Relaxed structures from a DFT study of Hf on Si's site at the single Shockley stacking fault (3,1) on (0001) in SiC (P63mc); 4H polytype

They can include metastable forms, forms that only their symmetry keeps from distorting, and reference structures, such as a clean host or a free molecule. Many lattices were held, and may come from another functional. Learned potentials proposed many of the starting structures, and made any amorphous part.

A periodic cell with the fault and a point defect at one site (144 C, 1 Hf and 143 Si atoms), relaxed in r2SCAN:
288
Lattice="9.2277 -5.3276 0 0 10.6552 0 -1.538 -0.8879 30.2142" pbc="T T T"
Si 4.614 -2.665 0.006
Si 7.69 -2.664 0.007
Si 0.001 -0.001 0.006
Si 3.076 -0.001 0.006
Si 6.152 -0.001 0.006
Si 1.538 2.663 0.006
Si 4.614 2.663 0.005
Si 7.691 2.663 0.006
Si 0 5.327 0.006
Si 3.076 5.327 0.006
Si 6.153 5.327 0.005
Si 1.538 7.991 0.007
C 4.615 -2.664 1.899
C 7.691 -2.664 1.899
C 0.001 0 1.899
C 3.077 0 1.898
C 6.153 0 1.898
C 1.539 2.663 1.898
C 4.615 2.664 1.898
C 7.691 2.663 1.898
C 0.001 5.327 1.899
C 3.077 5.327 1.898
C 6.153 5.327 1.898
C 1.539 7.991 1.899
Si 7.691 -4.44 2.521
Si 3.077 -1.776 2.521
Si 6.153 -1.776 2.521
Si 1.539 0.888 2.52
Si 4.615 0.888 2.52
Si 7.691 0.888 2.521
Si 0.001 3.551 2.521
Si 3.077 3.551 2.52
Si 6.153 3.551 2.52
Si 1.539 6.215 2.521
Si 4.615 6.215 2.52
Si 0.001 8.879 2.521
C 7.691 -4.44 4.407
C 3.077 -1.776 4.407
C 6.153 -1.776 4.407
C 1.539 0.888 4.407
C 4.615 0.888 4.407
C 7.691 0.888 4.407
C 0.001 3.552 4.407
C 3.077 3.552 4.407
C 6.153 3.552 4.407
C 1.539 6.216 4.407
C 4.615 6.216 4.407
C 0.001 8.879 4.407
Si 6.153 -3.552 5.037
Si 1.539 -0.888 5.037
Si 4.615 -0.888 5.036
Si 7.691 -0.888 5.037
Si 0.001 1.776 5.036
Si 3.077 1.776 5.036
Si 6.153 1.776 5.036
Si 1.539 4.44 5.036
Si 4.615 4.44 5.036
Si 7.691 4.44 5.036
Si 0.001 7.103 5.037
Si 3.077 7.104 5.036
C 6.152 -3.552 6.929
C 1.538 -0.888 6.929
C 4.614 -0.888 6.928
C 7.691 -0.888 6.929
C 0.001 1.776 6.929
C 3.076 1.776 6.929
C 6.152 1.776 6.928
C 1.538 4.44 6.928
C 4.614 4.439 6.928
C 7.69 4.439 6.928
C 0 7.103 6.929
C 3.076 7.104 6.928
Si 7.69 -4.44 7.551
Si 3.076 -1.775 7.551
Si 6.152 -1.776 7.551
Si 1.538 0.888 7.551
Si 4.614 0.888 7.551
Si 7.69 0.888 7.551
Si 0.001 3.552 7.551
Si 3.076 3.552 7.551
Si 6.152 3.551 7.551
Si 1.539 6.215 7.551
Si 4.614 6.215 7.551
Si 0 8.88 7.551
C 7.69 -4.44 9.437
C 3.076 -1.775 9.437
C 6.152 -1.775 9.437
C 1.539 0.888 9.438
C 4.614 0.888 9.438
C 7.69 0.888 9.437
C 0.001 3.552 9.437
C 3.076 3.552 9.438
C 6.152 3.552 9.437
C 1.539 6.216 9.437
C 4.614 6.216 9.437
C 0 8.88 9.437
Si 4.614 -2.663 10.066
Si 7.691 -2.664 10.066
Si 0.001 0.001 10.068
Si 3.077 0.001 10.068
Si 6.152 0.001 10.068
Si 1.539 2.664 10.068
Si 4.614 2.664 10.068
Si 7.69 2.664 10.066
Si 0.001 5.328 10.066
Si 3.076 5.327 10.068
Si 6.152 5.328 10.066
Si 1.539 7.992 10.066
C 4.615 -2.662 11.957
C 7.691 -2.664 11.958
C 0.002 0.002 11.961
C 3.077 0.001 11.962
C 6.151 0.001 11.961
C 1.54 2.664 11.962
C 4.614 2.664 11.962
C 7.69 2.664 11.957
C 0.002 5.328 11.958
C 3.077 5.326 11.961
C 6.152 5.328 11.957
C 1.539 7.993 11.957
Si 7.69 -4.44 12.58
Si 3.077 -1.776 12.581
Si 6.154 -1.776 12.58
Si 1.541 0.89 12.588
Si 4.613 0.89 12.587
Si 7.692 0.888 12.58
Si 0.001 3.553 12.581
Si 3.077 3.55 12.587
Si 6.153 3.553 12.581
Si 1.539 6.218 12.58
Si 4.615 6.217 12.58
Si 0 8.88 12.58
C 7.688 -4.441 14.465
C 3.077 -1.775 14.468
C 6.157 -1.777 14.465
C 1.541 0.89 14.48
C 4.614 0.889 14.479
C 7.694 0.886 14.465
C 0.002 3.553 14.468
C 3.077 3.55 14.479
C 6.153 3.553 14.468
C 1.54 6.22 14.465
C 4.615 6.22 14.465
C -0.002 8.879 14.465
Si 6.153 -3.551 15.092
Si 1.534 -0.892 15.09
Si 4.62 -0.892 15.089
Si 7.692 -0.888 15.094
Si -0.005 1.775 15.09
Si 3.077 1.777 15.119
Si 6.16 1.775 15.09
Si 1.538 4.447 15.09
Si 4.617 4.447 15.089
Si 7.69 4.44 15.094
Si 0.001 7.105 15.092
Si 3.077 7.105 15.094
C 6.153 -3.551 16.978
C 1.527 -0.898 16.97
C 4.626 -0.899 16.97
C 7.691 -0.888 16.985
C -0.014 1.772 16.97
C 3.077 1.776 17.041
C 6.168 1.771 16.97
C 7.69 4.44 16.985
C 1.535 4.455 16.97
C 4.618 4.455 16.97
C 0.001 7.104 16.978
C 3.077 7.104 16.985
Si 4.618 -2.672 17.617
Si 7.681 -2.663 17.616
Si 3.076 -0.053 17.596
Si 0.001 0 17.612
Si 6.152 0 17.612
Si 1.493 2.691 17.596
Si 4.661 2.69 17.596
Si 7.699 2.665 17.617
Si -0.005 5.335 17.616
Si 3.077 5.328 17.612
Si 6.158 5.335 17.617
Si 1.535 7.983 17.616
C 3.076 -0.22 19.44
C 1.348 2.773 19.44
C 4.804 2.773 19.44
C 4.624 -2.701 19.512
C 7.652 -2.655 19.511
C 0.008 0.004 19.51
C 6.144 0.004 19.51
C 7.727 2.673 19.512
C 3.076 5.318 19.51
C -0.027 5.355 19.512
C 6.179 5.355 19.512
C 1.527 7.954 19.511
Si 6.152 -3.552 20.149
Si 1.526 -0.938 20.138
Si 4.625 -0.938 20.138
Si 7.682 -0.884 20.141
Si -0.048 1.79 20.138
Hf 3.076 1.775 20.073
Si 6.201 1.79 20.138
Si 7.697 4.444 20.142
Si 1.501 4.474 20.138
Si 4.652 4.474 20.138
Si 0 7.103 20.149
Si 3.075 7.094 20.141
C 6.151 -3.553 22.044
C 1.538 -0.894 22.038
C 4.613 -0.894 22.038
C 7.688 -0.888 22.038
C -0.004 1.778 22.038
C 6.155 1.778 22.038
C 1.533 4.441 22.038
C 4.618 4.441 22.038
C 7.691 4.44 22.038
C 0 7.102 22.044
C 3.076 7.101 22.038
C 3.075 1.775 22.183
Si 4.613 -2.668 22.668
Si 7.687 -2.662 22.668
Si 0 -0.001 22.662
Si 3.076 -0.014 22.692
Si 6.151 -0.001 22.662
Si 1.527 2.669 22.692
Si 4.625 2.669 22.692
Si 7.692 2.665 22.668
Si -0.004 5.328 22.668
Si 3.076 5.326 22.662
Si 6.155 5.328 22.668
Si 1.538 7.987 22.668
C 4.612 -2.667 24.556
C 7.688 -2.663 24.556
C 0.001 0 24.551
C 3.076 -0.015 24.575
C 6.15 0 24.552
C 1.525 2.67 24.575
C 4.626 2.67 24.575
C 7.691 2.665 24.556
C -0.003 5.327 24.556
C 3.076 5.325 24.551
C 6.154 5.327 24.556
C 1.539 7.988 24.556
Si 7.691 -4.439 25.185
Si 3.076 -1.784 25.196
Si 6.15 -1.777 25.185
Si 1.537 0.887 25.19
Si 4.615 0.887 25.19
Si 7.689 0.889 25.185
Si -0.007 3.555 25.196
Si 3.076 3.551 25.19
Si 6.158 3.555 25.196
Si 1.537 6.213 25.185
Si 4.615 6.213 25.185
Si 0.002 8.879 25.185
C 7.691 -4.44 27.079
C 3.076 -1.781 27.086
C 6.15 -1.776 27.079
C 1.538 0.887 27.082
C 4.614 0.887 27.082
C 7.689 0.888 27.079
C -0.004 3.553 27.086
C 3.076 3.551 27.082
C 6.156 3.553 27.086
C 1.538 6.213 27.079
C 4.614 6.213 27.079
C 0.002 8.879 27.079
Si 4.614 -2.667 27.704
Si 7.688 -2.664 27.705
Si 0.001 -0.001 27.703
Si 3.076 -0.002 27.704
Si 6.152 -0.001 27.704
Si 1.537 2.664 27.704
Si 4.615 2.664 27.704
Si 7.692 2.664 27.705
Si -0.001 5.328 27.705
Si 3.076 5.326 27.703
Si 6.153 5.328 27.705
Si 1.538 7.989 27.705
C 4.615 -2.665 29.591
C 7.689 -2.665 29.591
C 0 -0.001 29.59
C 3.076 -0.001 29.591
C 6.152 -0.001 29.59
C 1.538 2.663 29.591
C 4.615 2.663 29.59
C 7.691 2.663 29.591
C 0 5.328 29.591
C 3.076 5.327 29.59
C 6.153 5.328 29.591
C 1.538 7.99 29.591

A periodic cell with the fault and a point defect at one site (144 C, 1 Hf and 143 Si atoms), relaxed in r2SCAN:
288
Lattice="9.2277 -5.3276 0 0 10.6552 0 -1.538 -0.8879 30.2142" pbc="T T T"
C 3.265 -0.107 1.818
C 1.539 2.883 1.818
C 9.04 5.221 1.819
C 4.64 -2.689 1.892
C 7.698 -2.666 1.888
C 6.189 -0.006 1.892
C 7.666 2.639 1.892
C 4.608 2.662 1.888
C 6.117 5.321 1.892
C -0.01 5.365 1.892
C 3.088 5.365 1.892
C 1.539 8.001 1.888
Si 7.643 -4.449 2.512
Si 3.111 -1.809 2.512
Si 6.159 -1.778 2.516
Hf 1.538 0.89 2.451
Si 4.662 0.878 2.512
Si 7.691 0.89 2.523
Si 6.146 3.55 2.516
Si -0.013 3.601 2.512
Si 3.091 3.601 2.512
Si 1.539 6.225 2.516
Si 4.615 6.218 2.523
Si -0.033 8.846 2.512
C 7.687 -4.439 4.407
C 3.078 -1.777 4.407
C 6.153 -1.775 4.408
C 4.617 0.889 4.407
C 7.69 0.889 4.412
C -0.001 3.556 4.407
C 3.077 3.555 4.407
C 6.151 3.552 4.407
C 1.538 6.218 4.407
C 4.614 6.217 4.412
C -0.001 8.879 4.407
C 1.538 0.889 4.567
Si 6.15 -3.55 5.043
Si 4.615 -0.887 5.041
Si 7.689 -0.885 5.043
Si 6.154 1.777 5.043
Si 1.538 4.442 5.041
Si 4.615 4.443 5.043
Si 7.689 4.44 5.041
Si -0.001 7.103 5.043
Si 3.077 7.103 5.043
Si 1.538 -0.899 5.069
Si -0.01 1.783 5.068
Si 3.086 1.783 5.068
C 6.149 -3.551 6.937
C 4.612 -0.887 6.937
C 7.687 -0.886 6.937
C 6.153 1.777 6.937
C 1.537 4.438 6.937
C 4.615 4.441 6.937
C 7.691 4.441 6.937
C -0.001 7.102 6.937
C 3.076 7.102 6.937
C 1.537 -0.903 6.957
C -0.014 1.784 6.957
C 3.089 1.784 6.957
Si 7.684 -4.438 7.568
Si 3.077 -1.78 7.568
Si 6.15 -1.775 7.56
Si 1.537 0.888 7.556
Si 4.618 0.889 7.568
Si 7.689 0.888 7.56
Si -0.004 3.556 7.568
Si 3.079 3.556 7.568
Si 6.152 3.553 7.56
Si 1.537 6.215 7.56
Si 4.613 6.216 7.56
Si -0.002 8.875 7.568
C 6.151 -1.776 9.448
C 1.537 0.888 9.447
C 7.689 0.888 9.448
C 6.151 3.551 9.448
C 1.537 6.216 9.448
C 4.613 6.215 9.448
C 7.686 -4.441 9.453
C 3.078 -1.778 9.452
C 4.616 0.886 9.452
C -0.001 3.555 9.452
C 3.076 3.555 9.452
C -0.003 8.878 9.452
Si 4.615 -2.665 10.08
Si 7.689 -2.664 10.079
Si -0.001 0 10.079
Si 3.076 0 10.078
Si 6.153 -0.001 10.08
Si 1.537 2.664 10.078
Si 4.614 2.664 10.079
Si 7.688 2.663 10.08
Si 0 5.329 10.08
Si 3.075 5.329 10.08
Si 6.15 5.327 10.08
Si 1.537 7.991 10.079
C 4.614 -2.665 11.973
C 7.689 -2.664 11.972
C -0.001 -0.001 11.972
C 3.075 -0.001 11.971
C 6.152 -0.001 11.972
C 1.537 2.663 11.971
C 4.614 2.663 11.972
C 7.688 2.663 11.972
C -0.001 5.328 11.973
C 3.075 5.328 11.972
C 6.15 5.327 11.973
C 1.537 7.991 11.972
Si 7.689 -4.44 12.594
Si 3.075 -1.777 12.594
Si 6.151 -1.777 12.595
Si 1.537 0.887 12.594
Si 4.613 0.887 12.594
Si 7.689 0.887 12.595
Si -0.001 3.551 12.594
Si 3.075 3.551 12.594
Si 6.151 3.551 12.595
Si 1.537 6.215 12.595
Si 4.613 6.215 12.595
Si -0.001 8.879 12.594
C 7.689 -4.44 14.482
C 3.076 -1.777 14.482
C 6.151 -1.777 14.482
C 1.538 0.887 14.481
C 4.614 0.887 14.482
C 7.689 0.887 14.482
C 0 3.551 14.482
C 3.076 3.551 14.482
C 6.151 3.551 14.482
C 1.538 6.215 14.482
C 4.614 6.215 14.482
C 0 8.878 14.482
Si 6.151 -3.553 15.106
Si 1.538 -0.889 15.106
Si 4.613 -0.889 15.106
Si 7.689 -0.889 15.106
Si 0 1.775 15.106
Si 3.075 1.775 15.106
Si 6.151 1.775 15.106
Si 1.538 4.439 15.106
Si 4.614 4.439 15.106
Si 7.689 4.439 15.106
Si 0 7.103 15.106
Si 3.076 7.102 15.106
C 6.152 -3.553 16.993
C 1.538 -0.889 16.993
C 4.614 -0.889 16.993
C 7.69 -0.889 16.993
C 0 1.775 16.993
C 3.076 1.775 16.993
C 6.152 1.775 16.993
C 1.538 4.439 16.993
C 4.614 4.439 16.993
C 7.69 4.439 16.993
C 0 7.103 16.993
C 3.076 7.102 16.993
Si 4.614 -2.665 17.622
Si 7.69 -2.665 17.622
Si 0 -0.001 17.622
Si 3.076 -0.001 17.621
Si 6.152 -0.001 17.622
Si 1.538 2.663 17.621
Si 4.614 2.663 17.622
Si 7.69 2.663 17.622
Si 0 5.327 17.622
Si 3.076 5.326 17.622
Si 6.152 5.327 17.622
Si 1.538 7.991 17.622
C 4.613 -2.665 19.513
C 7.69 -2.665 19.513
C 0 -0.001 19.514
C 3.075 -0.001 19.513
C 6.152 -0.001 19.513
C 1.538 2.663 19.513
C 4.614 2.663 19.513
C 7.69 2.663 19.513
C 0 5.327 19.513
C 3.076 5.327 19.513
C 6.152 5.327 19.513
C 1.538 7.991 19.513
Si 6.152 -3.553 20.141
Si 1.538 -0.889 20.141
Si 4.613 -0.889 20.141
Si 7.689 -0.889 20.141
Si 0 1.775 20.141
Si 3.076 1.775 20.141
Si 6.152 1.775 20.141
Si 1.538 4.438 20.141
Si 4.614 4.439 20.141
Si 7.69 4.439 20.141
Si 0 7.103 20.141
Si 3.075 7.103 20.141
C 6.151 -3.552 22.033
C 1.537 -0.888 22.034
C 4.613 -0.888 22.032
C 7.689 -0.889 22.033
C 0 1.775 22.033
C 3.076 1.776 22.032
C 6.152 1.776 22.032
C 1.538 4.438 22.032
C 4.614 4.44 22.033
C 7.69 4.439 22.034
C 0 7.103 22.033
C 3.075 7.103 22.032
Si 4.613 -2.664 22.655
Si 7.689 -2.665 22.657
Si 0 0 22.657
Si 3.075 0 22.657
Si 6.152 0 22.654
Si 1.538 2.663 22.657
Si 4.614 2.664 22.654
Si 7.69 2.663 22.657
Si 0 5.326 22.655
Si 3.076 5.327 22.655
Si 6.152 5.328 22.657
Si 1.537 7.991 22.657
C 4.613 -2.663 24.539
C 7.69 -2.665 24.544
C 0 0 24.544
C 3.075 0.001 24.544
C 6.152 0 24.539
C 1.539 2.663 24.544
C 4.615 2.664 24.539
C 7.691 2.664 24.544
C 0 5.327 24.539
C 3.076 5.328 24.539
C 6.153 5.329 24.544
C 1.537 7.992 24.544
Si 7.692 -4.44 25.176
Si 3.076 -1.776 25.171
Si 6.15 -1.775 25.169
Si 1.537 0.887 25.176
Si 4.616 0.89 25.169
Si 7.691 0.886 25.169
Si 0.001 3.552 25.171
Si 3.078 3.553 25.169
Si 6.152 3.552 25.171
Si 1.538 6.214 25.169
Si 4.613 6.217 25.169
Si 0 8.882 25.177
C 7.692 -4.439 27.074
C 3.077 -1.775 27.063
C 6.149 -1.773 27.06
C 1.537 0.888 27.073
C 4.618 0.892 27.06
C 7.692 0.885 27.06
C 0.001 3.553 27.063
C 3.081 3.554 27.06
C 6.153 3.553 27.063
C 1.538 6.213 27.06
C 4.612 6.22 27.06
C 0.001 8.882 27.074
Si 4.614 -2.662 27.688
Si 7.686 -2.658 27.682
Si 0.001 0.001 27.71
Si 3.084 0.003 27.682
Si 6.153 0.001 27.685
Si 1.544 2.67 27.682
Si 4.616 2.666 27.688
Si 7.689 2.658 27.682
Si 0.001 5.327 27.688
Si 3.077 5.329 27.685
Si 6.146 5.331 27.682
Si 1.54 7.986 27.682
C 4.615 -2.662 29.578
C 7.68 -2.651 29.562
C 0.001 0.002 29.63
C 3.092 0.006 29.562
C 6.153 0.002 29.571
C 1.551 2.676 29.562
C 4.616 2.666 29.578
C 7.688 2.65 29.562
C 0.002 5.329 29.578
C 3.078 5.329 29.571
C 6.138 5.334 29.562
C 1.543 7.978 29.562
Si 6.153 -3.55 30.204
Si 1.585 -0.912 30.187
Si 4.624 -0.887 30.21
Si 7.688 -0.878 30.21
Si 0.001 1.83 30.187
Si 3.078 1.778 30.204
Si 6.148 1.771 30.21
Si 1.543 4.449 30.21
Si 4.607 4.44 30.21
Si 7.645 4.415 30.188
Si 0.001 7.105 30.204
Si 3.083 7.098 30.21

A periodic cell with the fault and a point defect at one site (144 C, 1 Hf and 143 Si atoms), relaxed in r2SCAN:
288
Lattice="9.2277 -5.3276 0 0 10.6552 0 -1.538 -0.8879 30.2142" pbc="T T T"
Si 4.608 -2.658 -0.001
Hf 0.002 0.001 0.001
Si 6.154 0.001 0
Si 4.624 2.669 -0.001
Si 0.002 5.319 -0.001
Si 3.078 5.329 0
C 4.614 -2.662 1.896
C 7.688 -2.664 1.897
C 3.08 0.005 1.897
C 6.154 0.001 1.898
C 1.544 2.664 1.897
C 4.618 2.666 1.896
C 7.694 2.661 1.897
C 0.002 5.326 1.896
C 3.078 5.328 1.898
C 6.152 5.332 1.897
C 1.538 7.989 1.897
C 0.002 0.001 2.09
Si 3.077 -1.774 2.52
Si 6.15 -1.774 2.524
Si 4.619 0.891 2.525
Si 7.693 0.885 2.524
Si 0.002 3.551 2.519
Si 3.082 3.554 2.525
Si 6.155 3.553 2.52
Si 1.539 6.212 2.525
Si 4.613 6.219 2.524
Si 7.675 -4.429 2.566
Si 1.557 0.899 2.566
Si 0.002 8.861 2.566
C 7.676 -4.43 4.444
C 3.076 -1.774 4.41
C 6.15 -1.774 4.413
C 1.555 0.898 4.444
C 4.618 0.891 4.414
C 7.692 0.886 4.413
C 0.002 3.55 4.41
C 3.081 3.553 4.414
C 6.155 3.554 4.41
C 1.538 6.213 4.413
C 4.613 6.219 4.413
C 0.001 8.862 4.444
Si 4.614 -0.885 5.043
Si 7.69 -0.89 5.043
Si 6.156 1.777 5.043
Si 1.54 4.438 5.043
Si 4.617 4.443 5.043
Si 3.075 7.104 5.043
Si 6.143 -3.545 5.058
Si 1.541 -0.888 5.053
Si 0.001 1.779 5.053
Si 3.087 1.782 5.058
Si 7.689 4.439 5.053
Si 0.001 7.093 5.058
C 6.147 -3.548 6.947
C 1.539 -0.888 6.944
C 4.613 -0.886 6.937
C 7.689 -0.889 6.937
C 0 1.777 6.944
C 3.082 1.78 6.947
C 6.154 1.777 6.937
C 1.539 4.439 6.937
C 4.615 4.442 6.937
C 7.689 4.44 6.944
C 0 7.098 6.947
C 3.074 7.104 6.937
Si 7.688 -4.438 7.563
Si 3.077 -1.776 7.562
Si 6.15 -1.773 7.564
Si 1.54 0.89 7.563
Si 4.617 0.889 7.564
Si 7.689 0.886 7.564
Si 0 3.553 7.562
Si 3.078 3.554 7.564
Si 6.152 3.552 7.562
Si 1.539 6.214 7.564
Si 4.611 6.217 7.564
Si 0 8.878 7.564
C 7.689 -4.439 9.449
C 3.076 -1.776 9.448
C 6.151 -1.774 9.449
C 1.538 0.889 9.449
C 4.615 0.888 9.449
C 7.689 0.888 9.449
C 0 3.553 9.448
C 3.076 3.554 9.449
C 6.151 3.552 9.448
C 1.539 6.215 9.449
C 4.612 6.216 9.449
C 0 8.879 9.449
Si 4.614 -2.663 10.078
Si 7.69 -2.663 10.078
Si 0 0.001 10.077
Si 3.076 0.001 10.078
Si 6.152 0.001 10.08
Si 1.538 2.665 10.078
Si 4.614 2.664 10.078
Si 7.689 2.664 10.078
Si 0 5.329 10.078
Si 3.076 5.328 10.08
Si 6.151 5.328 10.078
Si 1.538 7.992 10.078
C 4.614 -2.663 11.97
C 7.689 -2.663 11.97
C 0 0.001 11.969
C 3.076 0.001 11.97
C 6.151 0.001 11.971
C 1.538 2.665 11.97
C 4.613 2.665 11.97
C 7.689 2.665 11.97
C 0 5.329 11.97
C 3.076 5.328 11.971
C 6.151 5.328 11.97
C 1.538 7.992 11.97
Si 7.689 -4.439 12.592
Si 3.076 -1.775 12.592
Si 6.151 -1.775 12.593
Si 1.538 0.889 12.592
Si 4.613 0.889 12.593
Si 7.689 0.889 12.593
Si 0 3.553 12.592
Si 3.075 3.553 12.593
Si 6.151 3.553 12.592
Si 1.537 6.217 12.593
Si 4.614 6.216 12.593
Si 0 8.88 12.592
C 7.69 -4.439 14.478
C 3.076 -1.775 14.479
C 6.152 -1.775 14.479
C 1.538 0.889 14.479
C 4.614 0.889 14.479
C 7.69 0.889 14.479
C 0 3.552 14.479
C 3.076 3.552 14.479
C 6.152 3.552 14.479
C 1.538 6.216 14.479
C 4.614 6.216 14.479
C 0 8.88 14.479
Si 6.152 -3.551 15.103
Si 1.538 -0.887 15.103
Si 4.614 -0.887 15.103
Si 7.69 -0.887 15.103
Si 0 1.776 15.103
Si 3.076 1.777 15.103
Si 6.152 1.777 15.103
Si 1.538 4.441 15.103
Si 4.614 4.44 15.103
Si 7.689 4.44 15.103
Si 0 7.104 15.103
Si 3.076 7.104 15.103
C 6.152 -3.551 16.989
C 1.537 -0.887 16.989
C 4.614 -0.887 16.989
C 7.689 -0.888 16.989
C 0 1.776 16.989
C 3.076 1.777 16.989
C 6.152 1.777 16.989
C 1.538 4.44 16.989
C 4.614 4.44 16.989
C 7.689 4.44 16.989
C 0 7.104 16.989
C 3.075 7.104 16.989
Si 4.613 -2.664 17.617
Si 7.689 -2.663 17.618
Si 0 0 17.618
Si 3.075 0.001 17.617
Si 6.152 0.001 17.617
Si 1.537 2.664 17.617
Si 4.614 2.664 17.618
Si 7.689 2.664 17.618
Si -0.001 5.328 17.617
Si 3.076 5.328 17.617
Si 6.152 5.328 17.618
Si 1.537 7.992 17.618
C 4.613 -2.664 19.508
C 7.689 -2.664 19.509
C -0.001 0 19.509
C 3.075 0 19.508
C 6.151 0 19.508
C 1.537 2.663 19.508
C 4.613 2.664 19.509
C 7.689 2.664 19.51
C -0.001 5.328 19.508
C 3.076 5.328 19.508
C 6.151 5.327 19.51
C 1.537 7.992 19.509
Si 6.151 -3.552 20.137
Si 1.537 -0.888 20.137
Si 4.613 -0.888 20.134
Si 7.689 -0.888 20.136
Si -0.001 1.776 20.137
Si 3.075 1.776 20.136
Si 6.151 1.776 20.137
Si 1.537 4.44 20.134
Si 4.613 4.44 20.137
Si 7.689 4.44 20.138
Si -0.001 7.103 20.137
Si 3.075 7.104 20.136
C 6.151 -3.552 22.029
C 1.538 -0.888 22.029
C 4.613 -0.888 22.023
C 7.689 -0.889 22.028
C 0 1.776 22.029
C 3.076 1.776 22.028
C 6.151 1.775 22.029
C 1.537 4.439 22.023
C 4.613 4.44 22.029
C 7.689 4.439 22.03
C -0.001 7.103 22.029
C 3.075 7.103 22.028
Si 4.613 -2.662 22.649
Si 3.078 -0.001 22.649
Si 6.15 -0.002 22.649
Si 1.538 2.666 22.649
Si 0.001 5.326 22.649
Si 3.073 5.327 22.649
Si 7.689 -2.664 22.652
Si 0 0 22.653
Si 4.613 2.664 22.652
Si 7.689 2.663 22.653
Si 6.151 5.327 22.653
Si 1.537 7.991 22.652
C 4.612 -2.66 24.533
C 7.69 -2.664 24.539
C 0.002 0.001 24.54
C 3.081 0 24.533
C 6.149 -0.004 24.533
C 1.54 2.668 24.533
C 4.614 2.664 24.539
C 7.69 2.661 24.54
C 0.003 5.324 24.533
C 3.071 5.327 24.533
C 6.15 5.329 24.54
C 1.538 7.992 24.539
Si 7.69 -4.439 25.169
Si 3.075 -1.773 25.169
Si 6.151 -1.778 25.169
Si 1.548 0.894 25.156
Si 4.617 0.888 25.169
Si 7.69 0.877 25.156
Si 0.002 3.549 25.169
Si 3.078 3.554 25.169
Si 6.152 3.551 25.169
Si 1.536 6.216 25.169
Si 4.604 6.221 25.156
Si 0.001 8.879 25.169
C 1.561 0.901 27.037
C 7.691 0.863 27.037
C 4.593 6.229 27.037
C 7.691 -4.441 27.065
C 3.072 -1.77 27.064
C 6.151 -1.782 27.064
C 4.622 0.89 27.064
C 0.004 3.545 27.064
C 3.082 3.558 27.064
C 6.154 3.553 27.065
C 1.532 6.217 27.064
C 0 8.881 27.065
Si 4.606 -2.659 27.688
Si 7.691 -2.667 27.692
Si 0.032 0.018 27.66
Si 3.085 0.006 27.688
Si 6.154 -0.01 27.688
Si 7.691 2.629 27.66
Si 1.548 2.669 27.688
Si 4.618 2.666 27.692
Si 0 5.318 27.688
Si 3.069 5.334 27.688
Si 6.123 5.346 27.66
Si 1.536 7.994 27.692
C 0.168 0.097 29.512
C 7.692 2.473 29.512
C 5.988 5.424 29.512
C 7.692 -2.671 29.584
C 4.591 -2.64 29.579
C 3.11 0.011 29.579
C 6.147 -0.032 29.579
C 1.565 2.688 29.579
C 4.623 2.669 29.584
C 0.009 5.296 29.579
C 3.046 5.338 29.579
C 1.533 7.996 29.584
Si 6.119 -3.522 30.207
Si 1.583 -0.872 30.207
Si 6.146 1.732 30.207
Si 0.037 1.806 30.207
Si 4.574 4.456 30.207
Si 0.01 7.06 30.207
